Relaxed crystal structures

Mn6TeO12 (R-3), relaxed in r2SCAN:
{"group": "R-3", "cell": {"a": 9.101, "c": 8.192}, "sites": [["Mn", "18f", 0.0387, 0.2526, 0.6451], ["Te", "3a", 0, 0, 0], ["O", "18f", 0.0086, 0.2216, 0.397], ["O", "18f", 0.0201, 0.1847, 0.8726]]}

Fe6TeO12 (R-3), relaxed in r2SCAN:
{"group": "R-3", "cell": {"a": 10.048, "c": 7.612}, "sites": [["Fe", "18f", 0.3611, 0.1081, 0.9719], ["Te", "3a", 0, 0, 0], ["O", "18f", 0.1763, 0.1403, 0.138], ["O", "18f", 0.2939, 0.9093, 0.1038]]}

Fe6WO12 (R-3), relaxed in r2SCAN:
{"group": "R-3", "cell": {"a": 10.065, "c": 7.533}, "sites": [["Fe", "18f", 0.3617, 0.1047, 0.9723], ["W", "3a", 0, 0, 0], ["O", "18f", 0.1708, 0.1413, 0.1434], ["O", "18f", 0.2891, 0.9065, 0.1022]]}

Mn6UO12 (P-1), relaxed in r2SCAN:
{"group": "P-1", "cell": {"a": 5.546, "b": 6.057, "c": 6.929, "alpha": 104.7, "beta": 97.82, "gamma": 101.91}, "sites": [["Mn", "2i", 0.1502, 0.609, 0.3399], ["Mn", "2i", 0.286, 0.1246, 0.5642], ["Mn", "2i", 0.3872, 0.6241, 0.7675], ["U", "1a", 0, 0, 0], ["O", "2i", 0.0573, 0.9391, 0.3013], ["O", "2i", 0.0678, 0.6575, 0.8649], ["O", "2i", 0.1665, 0.3916, 0.5453], ["O", "2i", 0.3514, 0.1517, 0.0402], ["O", "2i", 0.3665, 0.838, 0.5821], ["O", "2i", 0.4475, 0.6218, 0.2341]]}

Mn6WO12 (R-3), relaxed in HSE06:
{"group": "R-3", "cell": {"a": 9.198, "c": 8.02}, "sites": [["Mn", "18f", 0.0404, 0.2525, 0.6441], ["W", "3a", 0, 0, 0], ["O", "18f", 0.005, 0.2259, 0.3998], ["O", "18f", 0.0259, 0.1807, 0.8664]]}

Tl6IrO12 (R-3), relaxed in r2SCAN:
{"group": "R-3", "cell": {"a": 9.707, "c": 9.476}, "sites": [["Tl", "18f", 0.0452, 0.2586, 0.6525], ["Ir", "3a", 0, 0, 0], ["O", "18f", 0.0232, 0.2236, 0.3982], ["O", "18f", 0.0367, 0.1823, 0.89]]}

Sc6TcO12 (R-3), relaxed in r2SCAN:
{"group": "R-3", "cell": {"a": 9.225, "c": 8.712}, "sites": [["Sc", "18f", 0.0338, 0.2499, 0.6401], ["Tc", "3a", 0, 0, 0], ["O", "18f", 0.0249, 0.2174, 0.3949], ["O", "18f", 0.0253, 0.1859, 0.8813]]}

Y6RhO12 (R-3), relaxed in r2SCAN:
{"group": "R-3", "cell": {"a": 9.731, "c": 9.332}, "sites": [["Y", "18f", 0.0438, 0.2559, 0.6445], ["Rh", "3a", 0, 0, 0], ["O", "18f", 0.0331, 0.2243, 0.4013], ["O", "18f", 0.0426, 0.1868, 0.8892]]}
